Relaxed point defects in LiSiSe2 (P-1)

Each is one defect in a periodic cell, named by the atoms that it adds and removes. Nearby atoms may have rearranged, and its site needn't be the most stable one. Unless it was free, the lattice is the bulk crystal's, which may come from another functional.

Li in place of one Se atom (Li13Se23Si12, charge -1), relaxed in r2SCAN:
48
Lattice="-2.131 -6.3584 7.9698 7.3415 0.3716 7.9629 -3.6282 7.0985 7.9647" pbc="T T T"
Si 0.006 -0.907 3.971
Si 0.376 1.341 4.051
Li 3.691 0.21 5.806
Se 1.134 -1.484 5.926
Se -0.835 1.906 5.937
Li -1.104 -3.368 6.004
Si -0.246 -0.037 7.152
Se -2.002 -1.157 7.949
Se 4.87 -1.173 7.942
Se 2.856 1.968 8.009
Se 0.191 -4.698 8.05
Si -1.543 -5.844 8.82
Si 1.123 0.846 8.803
Li -0.584 -2.789 9.757
Li -2.598 1.114 9.797
Li 1.952 3.989 9.943
Se 1.669 -1.132 9.996
Se -2.411 5.673 10.042
Se -2.959 -4.438 10.105
Li 4.165 0.453 10.069
Se -0.229 2.305 10.052
Si 0.48 -0.584 11.915
Se 3.027 2.182 11.886
Se -3.708 2.25 11.928
Se 0.375 -4.41 11.972
Se -1.662 -1.197 11.965
Se 5.235 -1.196 11.961
Si 0.883 1.654 12.007
Se 1.28 5.499 11.999
Se 3.965 -4.622 13.737
Se 1.71 -1.188 13.78
Li 4.066 0.693 13.828
Li -2.711 0.633 13.88
Se -0.201 2.238 13.945
Li 2.011 4 14.144
Se 4.491 5.633 14.09
Li -0.55 -2.797 14.195
Si 3.005 7.043 15.115
Si 0.533 0.307 15.199
Se 3.428 2.523 15.772
Se -1.265 -0.808 15.939
Si 2.069 0.998 16.827
Li 2.498 4.237 17.682
Se 0.44 2.413 17.942
Li 3.448 -1.11 18.119
Li -1.844 0.801 18.093
Si 1.476 -0.647 19.823
Si 1.569 1.678 19.824

Li in place of one Se atom (Li13Se23Si12, charge -3), loosely relaxed in r2SCAN:
48
Lattice="-2.131 -6.3584 7.9698 7.3415 0.3716 7.9629 -3.6282 7.0985 7.9647" pbc="T T T"
Si 0.004 -0.876 3.936
Si 0.37 1.367 3.97
Li 3.706 0.291 5.848
Se 1.153 -1.422 5.879
Se -0.814 1.972 5.851
Li -1.079 -3.311 6.034
Si -0.218 0.053 7.091
Se -1.927 -1.107 7.923
Se 4.932 -1.129 7.898
Se 0.226 -4.669 8.024
Se 2.833 2.129 7.988
Si 1.161 0.866 8.724
Si -1.486 -5.861 8.763
Se 1.781 -1.123 9.663
Li -0.582 -2.632 9.753
Li -2.626 0.905 9.943
Se -2.924 -4.451 9.993
Li 4.103 0.434 10.043
Se -2.399 5.663 10.021
Li 1.733 3.885 10.069
Se -0.205 2.051 10.177
Se 0.392 -4.512 11.91
Se -1.494 -1.272 11.918
Se 5.259 -1.213 11.942
Se 3.044 2.074 11.95
Si 0.885 -1.216 11.967
Si 0.998 1.128 12.034
Se -3.703 2.264 11.954
Se 1.198 5.564 12.016
Li -2.548 0.519 13.717
Se 3.998 -4.598 13.778
Se -0.166 2.008 13.856
Se 4.518 5.619 13.931
Li 2.012 3.863 13.975
Li 3.901 0.684 14.051
Li -0.524 -2.578 14.19
Se 2.056 -1.114 14.719
Si 3.089 7.018 15.045
Si 0.524 0.368 15.445
Se 3.386 2.655 15.882
Se -1.327 -0.767 16.065
Si 1.872 1.368 17.018
Li 2.666 -1.168 17.329
Li 2.505 4.4 17.742
Li -1.927 0.885 18.132
Se 0.288 2.794 18.143
Si 1.38 -0.57 19.673
Si 1.546 1.762 19.775

Si in place of one Li atom (Li11Se24Si13, charge +1), relaxed in r2SCAN:
48
Lattice="-2.131 -6.3584 7.9698 7.3415 0.3716 7.9629 -3.6282 7.0985 7.9647" pbc="T T T"
Si 0.08 -0.93 3.953
Si 0.442 1.314 4.066
Se 1.25 -1.511 5.881
Li 3.651 0.166 5.913
Se -0.778 1.844 5.958
Li -1.033 -3.248 6.088
Si -0.12 -0.099 7.138
Se -1.854 -1.285 7.947
Se 4.963 -1.214 7.923
Se 2.933 1.954 8.04
Si -1.442 -5.923 8.794
Si 1.192 0.825 8.804
Si -0.604 -2.795 9.779
Li 2.042 3.981 9.757
Se 1.797 -1.141 10.009
Se -0.229 2.223 10.03
Se -2.343 5.616 10.021
Se -2.776 -4.401 10.054
Li 4.171 0.476 10.063
Li -2.611 0.566 10.083
Se -1.518 -1.239 11.88
Se 5.291 -1.167 11.944
Si 0.627 -0.572 11.939
Se 3.068 2.296 11.927
Se 1.131 5.532 11.947
Se 0.446 -4.418 12.007
Si 0.937 1.683 11.966
Se -3.72 2.29 11.96
Li 4.059 0.638 13.748
Li -2.708 0.553 13.772
Se 3.936 -4.478 13.877
Se 1.75 -1.147 13.878
Se -0.251 2.234 13.869
Se 4.434 5.595 13.857
Li 2.164 3.862 14.137
Li -0.511 -2.856 14.207
Si 0.351 0.3 15.095
Si 3.048 7.038 15.08
Se -1.406 -0.835 15.837
Se 3.464 2.275 15.972
Se -3.344 2.364 15.999
Si 1.71 1.169 16.761
Li 2.622 4.312 17.709
Se 2.302 -0.777 17.975
Se 0.335 2.615 17.992
Li -1.98 0.852 18.077
Si 1.131 -0.206 19.89
Si 1.485 2.042 19.93

Si in place of one Li atom (Li11Se24Si13, charge +3), relaxed in r2SCAN:
48
Lattice="-2.131 -6.3584 7.9698 7.3415 0.3716 7.9629 -3.6282 7.0985 7.9647" pbc="T T T"
Si 0.537 1.337 3.936
Si 0.216 -0.904 3.966
Li -1.19 -2.992 5.883
Se 1.31 -1.513 5.899
Se -0.544 1.942 5.869
Li 3.573 0.238 6.052
Si -0.096 -0.064 7.104
Se -1.886 -1.196 7.783
Se 4.952 -1.21 7.935
Se 2.917 1.979 8.066
Si -1.436 -5.915 8.78
Si 1.186 0.799 8.838
Li -0.6 -2.581 9.693
Li 2.139 3.821 9.803
Se -2.752 -4.428 9.995
Li 4.27 0.626 10.046
Se -0.259 2.197 10.04
Se -2.083 5.707 10.017
Se 1.803 -1.132 10.061
Li -2.551 0.445 10.095
Se 0.669 -4.604 11.796
Se 5.427 -1.116 11.769
Se 0.971 5.653 11.755
Se -1.509 -1.323 12.007
Si 0.596 -0.59 11.959
Si 0.883 1.672 11.99
Se -3.867 2.312 11.963
Se 2.982 2.407 12.049
Li -2.699 0.542 13.656
Se 4.31 5.524 13.79
Se 3.86 -4.492 13.923
Li 4.09 0.65 13.86
Se -0.355 2.227 13.876
Se 1.678 -1.151 13.952
Li -0.51 -2.856 14.296
Li 2.179 3.751 14.339
Si 0.351 0.372 15.104
Si 3.034 7.013 15.068
Se -1.369 -0.708 16.141
Se 3.436 2.369 16.135
Se -3.128 2.25 16.226
Si 1.707 1.164 16.781
Li 2.6 4.334 17.763
Se 2.281 -0.792 17.966
Si -2.042 0.887 18.05
Se 0.102 2.487 17.979
Si 1.086 -0.214 19.83
Si 1.36 2.033 19.971

Si in place of one Li atom (Li11Se24Si13, charge -1), loosely relaxed in r2SCAN:
48
Lattice="-2.131 -6.3584 7.9698 7.3415 0.3716 7.9629 -3.6282 7.0985 7.9647" pbc="T T T"
Si 0.035 -0.428 3.997
Si 0.073 1.931 3.965
Se 1.224 -1.299 5.828
Li 3.523 0.287 5.916
Li -0.963 -3.1 6.034
Se -0.801 1.887 6.433
Si -0.166 -0.091 7.278
Se -1.846 -1.376 7.959
Se 2.937 1.907 8.058
Si -1.48 -5.897 8.648
Si 1.238 0.723 8.881
Li -0.57 -2.844 9.743
Li 2.054 3.888 9.721
Li -2.508 0.434 10.02
Li 4.383 0.523 9.987
Se 1.899 -1.179 10.119
Se -0.16 2.187 10.088
Se -2.292 5.851 10.134
Se 0.413 -4.429 11.839
Se 5.349 -1.046 11.918
Se -3.728 2.278 11.944
Se 1.067 5.544 11.941
Se -1.437 -1.155 11.965
Si 0.697 -0.576 11.984
Si 1.013 1.672 12.018
Se 3.109 2.379 11.993
Se 4.425 5.46 13.732
Li -2.642 0.574 13.791
Se 3.946 -4.579 13.869
Se 1.801 -1.158 13.937
Li 4.261 0.653 13.888
Se -0.218 2.207 13.907
Li -0.612 -2.952 14.233
Li 2.226 3.748 14.228
Si 3.096 6.898 15.019
Si 0.346 0.24 15.11
Se -1.385 -0.941 15.83
Se 1.364 5.77 15.829
Se -3.337 2.332 15.862
Se 3.439 2.254 16.052
Si 1.671 1.143 16.769
Se 4.341 -4.167 17.508
Se 2.266 -0.83 17.927
Li 2.59 4.356 17.866
Se 0.333 2.618 18.027
Si -2.236 0.99 18.232
Si 1.113 -0.251 19.832
Si 1.493 1.992 19.931

Si in place of one Se atom (Li12Se23Si13, charge +2), loosely relaxed in r2SCAN:
48
Lattice="-2.131 -6.3584 7.9698 7.3415 0.3716 7.9629 -3.6282 7.0985 7.9647" pbc="T T T"
Si 0.021 -0.969 3.985
Si 0.217 1.306 3.969
Li -1.227 -3.01 5.943
Se 1.2 -1.504 5.91
Se -0.832 1.872 5.941
Li 3.805 0.152 6.026
Si -0.186 -0.075 7.117
Se -2.024 -1.133 7.79
Se 5.121 -1.13 7.899
Se 2.866 1.993 7.892
Si 1.199 0.804 8.751
Si -1.483 -5.969 9.039
Se 0.384 -4.607 9.276
Li -1.091 -2.564 9.481
Li -2.689 0.774 9.848
Li 2.131 3.902 9.821
Se 1.966 -1.118 9.906
Li 4.234 0.45 10.033
Se 6.343 2.1 9.977
Se -0.239 2.152 10.01
Se -2.432 5.475 10.082
Si 0.24 -4.08 11.706
Se -1.022 -1.906 11.913
Se 5.235 -1.229 11.917
Si 0.921 -0.682 11.903
Si 0.932 1.611 11.924
Se 3.043 2.291 11.877
Se -3.631 2.272 12.014
Se 1.194 5.554 11.988
Li -2.678 0.468 13.669
Li 4.074 0.67 13.769
Se -0.272 2.188 13.799
Se 4.562 5.598 13.832
Se 4.057 -4.451 13.911
Se 1.93 -1.09 13.939
Li 2.127 3.914 14.079
Li -0.837 -2.849 14.5
Si 0.417 0.328 15.049
Si 3.249 7.086 15.077
Se -1.432 -0.721 15.77
Se 3.404 2.415 15.934
Si 1.725 1.218 16.751
Li 2.618 4.367 17.687
Se 2.35 -0.742 17.953
Li -1.578 0.627 17.975
Se 0.372 2.628 18.033
Si 1.211 -0.188 19.895
Si 1.562 2.056 19.944

Si in place of one Se atom (Li12Se23Si13, charge +4), loosely relaxed in r2SCAN:
48
Lattice="-2.131 -6.3584 7.9698 7.3415 0.3716 7.9629 -3.6282 7.0985 7.9647" pbc="T T T"
Si 0.009 -1.17 4.041
Si 0.064 1.096 4.207
Li -1.341 -3.033 6.012
Se 1.188 -1.507 6.003
Se -0.916 1.926 6.036
Li 3.894 0.012 6.135
Si -0.255 -0.05 7.158
Se -2.018 -1.211 7.844
Se 2.88 1.969 7.866
Se 5.227 -1.092 8.073
Si 1.195 0.843 8.751
Li -0.022 -2.103 8.929
Si -1.417 -6.066 9.018
Se 0.439 -4.588 9.266
Se 2.068 -1.083 9.923
Li -2.69 0.707 9.88
Li 2.17 3.886 9.876
Se -2.972 -4.54 10.021
Se -0.227 2.179 10.024
Li 4.163 0.528 10.06
Se -2.317 5.476 10.171
Si -0.86 -3.772 10.981
Se -1.209 -1.6 11.559
Se 5.208 -1.275 11.922
Si 0.92 -0.663 11.875
Si 0.936 1.633 11.933
Se 3.076 2.22 11.902
Se -3.623 2.305 12.006
Se 1.228 5.511 12.087
Li -2.718 0.584 13.718
Li 3.989 0.573 13.846
Se -0.263 2.202 13.802
Se 4.607 5.583 13.841
Se 4.049 -4.499 13.921
Se 1.748 -1.228 13.928
Li 2.172 3.86 14.113
Li -0.769 -2.773 14.546
Si 0.349 0.329 15.063
Si 3.285 7.052 15.055
Se -1.531 -0.652 15.799
Se 3.417 2.333 15.927
Si 1.717 1.165 16.75
Li 2.71 4.224 17.684
Se 2.33 -0.788 17.957
Se 0.388 2.6 18.037
Li -1.512 0.599 18.112
Si 1.239 -0.212 19.913
Si 1.581 2.04 19.945

Si in place of one Se atom (Li12Se23Si13, charge -2), relaxed in r2SCAN:
48
Lattice="-2.131 -6.3584 7.9698 7.3415 0.3716 7.9629 -3.6282 7.0985 7.9647" pbc="T T T"
Si 0.088 -0.914 3.949
Si 0.449 1.332 4.007
Li 3.686 0.204 5.822
Se 1.273 -1.473 5.874
Se -0.741 1.889 5.913
Li -1.054 -3.263 6.127
Si -0.15 -0.077 7.115
Se -1.886 -1.219 7.866
Se 4.954 -1.186 7.956
Se 2.904 1.944 7.998
Si -1.467 -5.893 8.804
Si 1.173 0.82 8.794
Li 2.183 4.123 9.743
Li -0.625 -2.718 9.77
Se -2.849 -4.454 10.048
Se 1.788 -1.117 10.018
Se -0.216 2.236 10.022
Se -2.355 5.616 10.015
Li -2.786 0.46 10.087
Li 4.236 0.545 10.061
Se -1.513 -1.194 11.916
Se 5.298 -1.139 11.945
Si 0.613 -0.553 11.95
Se 3.083 2.282 11.927
Se 0.446 -4.409 11.959
Si 0.946 1.696 11.967
Se -3.743 2.338 11.987
Se 1.153 5.553 12.016
Li -2.69 0.584 13.793
Se 3.931 -4.515 13.866
Se 1.771 -1.12 13.88
Li 4.063 0.668 13.892
Se -0.221 2.259 13.864
Se 4.443 5.643 13.881
Li 2.153 3.921 14.127
Li -0.492 -2.797 14.151
Si 3.055 7.035 15.086
Si 0.419 0.334 15.184
Se -1.383 -0.825 15.833
Se 3.407 2.36 15.926
Se -3.366 2.375 16.02
Si 1.817 1.02 16.903
Li 2.583 4.236 17.694
Si 2.468 -0.965 17.896
Se 0.349 2.616 18.002
Li -1.913 0.842 18.083
Si 1.262 -0.323 19.712
Si 1.487 1.937 19.903

Si in place of one Se atom (Li12Se23Si13, charge -4), loosely relaxed in r2SCAN:
48
Lattice="-2.131 -6.3584 7.9698 7.3415 0.3716 7.9629 -3.6282 7.0985 7.9647" pbc="T T T"
Si 0.259 -0.519 3.947
Si 0.661 1.756 3.909
Li 3.587 0.622 5.806
Se 1.318 -1.284 5.857
Li -0.917 -3.1 6.024
Se -0.835 1.943 6.036
Si -0.188 0.053 7.115
Se -1.854 -1.256 7.839
Se 4.978 -1.246 7.949
Se 2.864 2.033 8.103
Si -1.425 -5.837 8.773
Si 1.176 0.746 8.79
Li -0.525 -2.856 9.543
Se 1.795 -1.24 9.714
Se -2.881 -4.456 9.847
Li 1.908 3.842 9.933
Li -2.543 0.413 10.049
Li 4.244 0.485 10.043
Se -2.244 5.738 10.073
Se -0.253 1.985 10.16
Si 0.68 -3.968 11.854
Si 0.546 -1.439 11.938
Se 5.498 -1.002 11.914
Se -3.762 2.332 11.908
Se -1.753 -1.161 12.027
Si 0.886 0.991 11.993
Se 2.953 1.987 11.969
Se 1.153 5.546 12
Li -2.63 0.601 13.782
Se -0.238 1.99 13.826
Li 4.131 0.577 13.867
Se 4.438 5.606 13.868
Se 4.017 -4.478 14.036
Li 2.081 3.718 13.995
Li -0.664 -2.925 14.244
Se 1.82 -1.219 14.167
Si 0.386 0.19 15.18
Si 3.096 7 15.183
Se -3.331 2.35 15.822
Se -1.385 -0.877 16.009
Se 3.432 2.352 15.977
Si 1.681 1.211 16.733
Li 2.709 4.433 17.803
Se 2.268 -0.721 17.959
Se 0.314 2.637 17.965
Li -2.066 1.097 18.076
Si 1.155 -0.15 19.917
Si 1.414 2.126 19.955

Si in place of one Se atom (Li12Se23Si13, charge +1, atomic moments summing to 0.5 μB), relaxed in r2SCAN:
48
Lattice="-2.131 -6.3584 7.9698 7.3415 0.3716 7.9629 -3.6282 7.0985 7.9647" pbc="T T T"
Si 0.184 1.303 3.937
Si -0.015 -0.968 3.972
Se 1.18 -1.478 5.885
Se -0.879 1.897 5.884
Li -1.176 -2.966 5.974
Li 3.83 0.287 6.014
Si -0.194 -0.025 7.086
Se -2.013 -1.096 7.791
Se 2.835 2.097 7.836
Se 5.12 -1.097 7.861
Si 1.225 0.806 8.675
Si -1.455 -5.968 9.028
Se 0.356 -4.551 9.239
Li -1.343 -2.653 9.54
Se 1.998 -1.129 9.614
Li -2.667 0.784 9.809
Li 2.079 3.886 9.842
Se 6.314 2.066 9.935
Li 4.17 0.412 9.996
Se -0.183 2.038 10.072
Se -2.431 5.481 10.086
Si 0.221 -4.114 11.707
Se -0.886 -1.94 11.929
Se 5.208 -1.256 11.913
Si 1.246 -0.961 11.906
Si 1.058 1.359 11.913
Se 3.105 2.25 11.872
Se -3.595 2.274 12.032
Se 1.195 5.584 11.997
Li -2.625 0.455 13.656
Se -0.229 2.077 13.707
Li 4.011 0.661 13.825
Se 4.575 5.6 13.821
Se 4.108 -4.417 13.958
Li 2.094 3.878 14.036
Se 1.917 -1.085 14.23
Li -0.905 -2.786 14.494
Si 0.376 0.332 15.125
Si 3.281 7.086 15.079
Se -1.508 -0.685 15.828
Se 3.354 2.46 15.96
Si 1.657 1.282 16.786
Li 2.571 4.416 17.679
Se 2.313 -0.695 17.957
Li -1.586 0.714 18.012
Se 0.361 2.701 18.12
Si 1.21 -0.152 19.907
Si 1.59 2.091 19.982

Si in place of one Se atom (Li12Se23Si13, charge +3, atomic moments summing to 0.5 μB), loosely relaxed in r2SCAN:
48
Lattice="-2.131 -6.3584 7.9698 7.3415 0.3716 7.9629 -3.6282 7.0985 7.9647" pbc="T T T"
Si -0.04 -1.078 4.018
Si -0.01 1.197 3.998
Se 1.169 -1.495 5.938
Se -0.912 1.893 5.962
Li -1.315 -2.993 6.061
Li 3.847 0.102 6.061
Si -0.223 -0.054 7.131
Se 2.863 2.02 7.813
Se -1.992 -1.158 7.905
Se 5.142 -1.133 7.945
Si 1.202 0.86 8.715
Si -1.523 -6.008 9.062
Se 0.395 -4.651 9.302
Li -0.334 -2.226 9.319
Li 2.159 3.907 9.794
Se 2.001 -1.08 9.876
Li -2.687 0.773 9.855
Se 6.297 2.083 9.971
Se -0.234 2.179 9.999
Li 4.256 0.409 10.078
Se -2.453 5.456 10.117
Si -0.085 -4.089 11.569
Se -0.989 -1.911 11.832
Se 3.056 2.268 11.844
Si 0.969 -0.658 11.899
Si 0.931 1.638 11.91
Se 5.169 -1.296 11.973
Se -3.62 2.281 12.003
Se 1.194 5.551 12.014
Li -2.707 0.543 13.702
Li 4.026 0.668 13.795
Se -0.255 2.209 13.789
Se 4.571 5.598 13.829
Se 4.05 -4.47 13.911
Se 1.925 -1.099 13.94
Li 2.141 3.902 14.092
Li -0.878 -2.817 14.489
Si 0.404 0.339 15.039
Si 3.253 7.067 15.066
Se -1.459 -0.697 15.744
Se 3.407 2.389 15.923
Si 1.723 1.201 16.747
Li 2.633 4.299 17.673
Se 2.337 -0.755 17.952
Li -1.518 0.604 17.985
Se 0.381 2.625 18.031
Si 1.213 -0.189 19.894
Si 1.576 2.056 19.942

Si in place of one Se atom (Li12Se23Si13, charge -1, atomic moments summing to 0.3 μB), relaxed in r2SCAN:
48
Lattice="-2.131 -6.3584 7.9698 7.3415 0.3716 7.9629 -3.6282 7.0985 7.9647" pbc="T T T"
Si 0.092 -0.924 3.949
Si 0.449 1.325 4.002
Li 3.663 0.226 5.819
Se 1.261 -1.483 5.885
Se -0.739 1.888 5.91
Li -1.051 -3.253 6.125
Si -0.145 -0.066 7.117
Se -1.89 -1.195 7.878
Se 4.928 -1.197 7.923
Se 2.916 1.971 8.032
Si -1.464 -5.905 8.799
Si 1.188 0.821 8.797
Li -0.617 -2.74 9.754
Li 2.005 3.973 9.821
Se -2.848 -4.473 10.041
Se 1.782 -1.122 10.019
Li -2.57 0.608 9.987
Se -0.213 2.237 10.041
Se -2.347 5.612 10.013
Li 4.25 0.525 10.069
Se -1.535 -1.18 11.92
Se 5.307 -1.172 11.939
Si 0.597 -0.567 11.939
Se -3.734 2.284 11.945
Se 3.079 2.29 11.941
Se 0.445 -4.404 11.958
Si 0.949 1.679 11.99
Se 1.146 5.543 11.954
Li -2.695 0.592 13.81
Se 3.937 -4.506 13.87
Se 1.775 -1.128 13.859
Li 4.103 0.656 13.866
Se -0.208 2.247 13.902
Se 4.432 5.614 13.895
Li 2.145 3.914 14.137
Li -0.493 -2.826 14.154
Si 3.039 7.032 15.089
Si 0.427 0.311 15.162
Se -1.348 -0.84 15.868
Se 3.439 2.382 15.943
Se -3.367 2.356 15.992
Si 1.811 1.1 16.862
Li 2.578 4.279 17.706
Si 2.47 -0.918 17.918
Se 0.339 2.617 17.997
Li -1.96 0.883 18.054
Si 1.223 -0.307 19.794
Si 1.477 1.956 19.907

Si in place of one Se atom (Li12Se23Si13, charge -3, atomic moments summing to 0.4 μB), relaxed in r2SCAN:
48
Lattice="-2.131 -6.3584 7.9698 7.3415 0.3716 7.9629 -3.6282 7.0985 7.9647" pbc="T T T"
Si 0.251 -0.514 3.939
Si 0.64 1.779 3.94
Se 1.331 -1.276 5.842
Li 3.571 0.628 5.816
Li -0.916 -3.088 6.024
Se -0.827 1.945 5.981
Si -0.175 0.042 7.096
Se -1.855 -1.24 7.828
Se 4.973 -1.23 7.928
Se 2.874 2.031 8.103
Si -1.436 -5.83 8.75
Si 1.189 0.74 8.785
Li -0.524 -2.849 9.535
Se 1.781 -1.249 9.731
Se -2.874 -4.442 9.865
Li 1.905 3.827 9.933
Li 4.246 0.491 10.038
Li -2.539 0.404 10.059
Se -2.231 5.785 10.057
Se -0.242 1.954 10.169
Si 0.667 -3.919 11.886
Se 5.501 -0.993 11.904
Se -3.744 2.344 11.917
Si 0.52 -1.426 11.951
Se -1.773 -1.189 12.033
Si 0.905 0.982 11.995
Se 2.957 1.975 11.971
Se 1.156 5.542 11.991
Li -2.637 0.587 13.789
Se -0.245 1.961 13.803
Li 4.119 0.562 13.867
Se 4.445 5.591 13.856
Se 3.995 -4.478 13.957
Li 2.069 3.702 13.985
Se 1.817 -1.228 14.188
Li -0.66 -2.905 14.277
Si 3.084 7.003 15.136
Si 0.375 0.186 15.197
Se -3.332 2.352 15.823
Se -1.395 -0.872 16.03
Se 3.418 2.352 15.989
Si 1.682 1.209 16.77
Li 2.707 4.447 17.802
Se 2.297 -0.739 17.977
Se 0.318 2.648 18.018
Li -2.053 1.122 18.084
Si 1.155 -0.18 19.908
Si 1.465 2.082 19.954

Se in place of one Li atom (Li11Se25Si12, charge +1), loosely relaxed in r2SCAN:
48
Lattice="-2.131 -6.3584 7.9698 7.3415 0.3716 7.9629 -3.6282 7.0985 7.9647" pbc="T T T"
Si 0.068 -1.048 4.044
Si 0.279 1.212 4.028
Se 1.314 -1.555 5.945
Li 3.66 0.176 5.889
Se -0.803 1.761 6.003
Li -1.082 -3.3 6.092
Si -0.01 -0.114 7.204
Se 4.888 -1.294 7.866
Se 2.978 2.066 7.899
Se -1.779 -1.306 8.025
Se 0.076 -4.702 8.175
Si 1.349 0.885 8.805
Si -1.654 -6.019 8.889
Se -0.597 -2.756 9.701
Li 2.066 4.036 9.673
Se -0.099 2.311 9.993
Se -2.437 5.517 10.046
Se 2.165 -0.898 10.087
Li -2.542 0.67 10.088
Se 6.315 1.97 10.109
Li 4.31 0.423 10.265
Se -1.308 -1.118 11.762
Se 0.259 -4.4 11.872
Si 0.836 -0.433 11.894
Se 3.155 2.471 11.949
Se 1.101 5.577 11.898
Si 1.035 1.822 11.962
Se -3.709 2.258 12.005
Se 5.28 -1.306 12.122
Li -2.678 0.518 13.692
Li 4.056 0.75 13.676
Se 4.418 5.577 13.839
Se 3.915 -4.526 13.879
Se 1.828 -1.048 13.886
Se -0.203 2.317 13.858
Li -0.505 -2.814 14.09
Li 2.197 3.867 14.16
Si 0.371 0.372 15.062
Si 2.985 6.964 15.066
Se -1.433 -0.741 15.743
Se 3.502 2.257 15.993
Si 1.72 1.177 16.768
Li 2.575 4.314 17.712
Se 2.303 -0.779 17.958
Se 0.356 2.628 18.003
Li -2.04 0.87 18.056
Si 1.119 -0.223 19.867
Si 1.486 2.019 19.941

Se in place of one Li atom (Li11Se25Si12, charge +3), relaxed in r2SCAN:
48
Lattice="-2.131 -6.3584 7.9698 7.3415 0.3716 7.9629 -3.6282 7.0985 7.9647" pbc="T T T"
Si 0.454 1.341 3.947
Si 0.182 -0.912 3.966
Se 1.294 -1.505 5.891
Se -0.636 1.928 5.878
Li -1.124 -3.076 6.023
Li 3.547 0.238 6.042
Si -0.116 -0.058 7.104
Se -1.898 -1.179 7.806
Se 4.912 -1.273 7.869
Se 2.924 1.964 8.033
Si -1.496 -5.879 8.752
Si 1.189 0.803 8.819
Li -0.617 -2.626 9.675
Li 2.175 3.818 9.743
Se -2.831 -4.436 10.006
Se 1.823 -1.127 10.031
Li 4.238 0.588 10.047
Se -0.239 2.217 10.028
Se -2.158 5.704 10.002
Li -2.507 0.452 10.092
Se 5.407 -1.17 11.764
Se 0.549 -4.464 11.885
Si 0.628 -0.58 11.935
Se -3.806 2.313 11.934
Se 1.075 5.569 11.869
Se -1.48 -1.301 12.001
Si 0.913 1.682 11.972
Se 3.016 2.409 12.01
Li -2.683 0.573 13.725
Li 4.141 0.634 13.789
Se 4.37 5.536 13.834
Se 3.877 -4.504 13.908
Se 1.757 -1.133 13.901
Se -0.292 2.236 13.88
Li -0.488 -2.868 14.231
Li 2.197 3.716 14.315
Si 0.403 0.349 15.071
Si 3.002 6.985 15.073
Se -1.329 -0.794 15.984
Se -3.314 2.328 16.009
Se 3.446 2.384 16.13
Si 1.745 1.141 16.774
Li 2.636 4.36 17.727
Se 2.325 -0.806 17.969
Se 0.194 2.506 17.999
Se -2.003 0.868 18.11
Si 1.179 -0.219 19.858
Si 1.431 2.032 19.989

Se in place of one Li atom (Li11Se25Si12, charge -1), loosely relaxed in r2SCAN:
48
Lattice="-2.131 -6.3584 7.9698 7.3415 0.3716 7.9629 -3.6282 7.0985 7.9647" pbc="T T T"
Si 0.026 -0.937 4.006
Si 0.41 1.306 4.077
Li 3.613 0.193 5.807
Se 1.22 -1.503 5.938
Se -0.783 1.85 5.988
Li -1.131 -3.189 6.251
Si -0.153 -0.073 7.191
Se 4.89 -1.169 7.928
Se 0.171 -4.705 8.048
Se -1.884 -1.208 7.968
Se 2.944 1.983 8.128
Si -1.513 -5.888 8.869
Si 1.196 0.83 8.869
Li -0.502 -2.839 9.768
Li 2.222 3.86 10.002
Se -2.482 5.586 10.045
Se -2.907 -4.479 10.124
Se 1.891 -1.08 10.078
Li -2.607 0.669 10.072
Se -0.171 2.267 10.117
Li 4.245 0.528 10.177
Se -1.455 -1.2 11.627
Se 0.403 -4.453 11.995
Se 5.228 -1.159 12.036
Si 0.661 -0.575 11.973
Se 3.092 2.276 12.049
Se -3.749 2.41 11.959
Si 0.94 1.683 12.091
Se 1.19 5.521 12.093
Se 3.891 -4.413 13.895
Se 1.773 -1.15 13.948
Li 4.118 0.574 13.897
Li -2.995 1.011 13.901
Se 4.43 5.742 13.912
Se -0.209 2.31 13.983
Li -0.208 -3.129 14.107
Li 2.146 3.939 14.155
Se -1.658 -1.036 14.46
Si 2.982 7.103 15.133
Si 0.231 0.233 15.204
Se 3.478 2.373 16.007
Si 1.711 1.234 16.748
Se -1.197 -0.562 16.848
Li 2.554 4.373 17.714
Se 0.361 2.722 17.995
Se 2.392 -0.653 18.066
Si 1.136 -0.114 19.939
Si 1.452 2.142 19.928

Se in place of one Li atom (Li11Se25Si12, charge +2, atomic moments summing to 0.7 μB), relaxed in r2SCAN:
48
Lattice="-2.131 -6.3584 7.9698 7.3415 0.3716 7.9629 -3.6282 7.0985 7.9647" pbc="T T T"
Si 0.408 1.227 3.942
Si 0.045 -1.021 3.95
Se 1.235 -1.552 5.874
Se -0.648 1.873 5.878
Li 3.54 0.234 5.959
Li -1.137 -3.097 6.083
Si -0.119 -0.096 7.12
Se 4.856 -1.253 7.796
Se -1.874 -1.217 7.891
Se 2.925 1.968 8.022
Si -1.571 -6.001 8.785
Si 1.196 0.801 8.811
Li -0.613 -2.708 9.726
Li 2.213 3.859 9.773
Se -2.89 -4.519 10.014
Se 1.801 -1.13 10.046
Se -0.218 2.225 10.027
Se -2.506 5.475 9.952
Li -2.486 0.488 10.115
Li 4.223 0.515 10.063
Se 1.127 5.651 11.835
Se 0.487 -4.549 11.857
Se 5.236 -1.193 11.928
Se -1.484 -1.289 12.026
Si 0.62 -0.565 11.958
Si 0.932 1.694 11.975
Se -3.669 2.342 12.021
Se 3.043 2.386 11.988
Li -2.673 0.58 13.78
Li 4.146 0.613 13.831
Se 4.361 5.579 13.802
Se 3.917 -4.457 13.866
Se 1.755 -1.106 13.927
Se -0.258 2.273 13.889
Li -0.503 -2.877 14.196
Li 2.25 3.767 14.267
Si 2.961 7.01 15.023
Si 0.447 0.41 15.116
Se -1.275 -0.766 16.019
Se -3.374 2.218 16.047
Se 3.581 2.386 16.032
Si 1.833 1.262 16.767
Li 2.591 4.406 17.68
Se 2.384 -0.709 17.954
Se -2.016 0.862 18.023
Se 0.461 2.741 17.988
Si 1.207 -0.111 19.821
Si 1.541 2.137 19.956
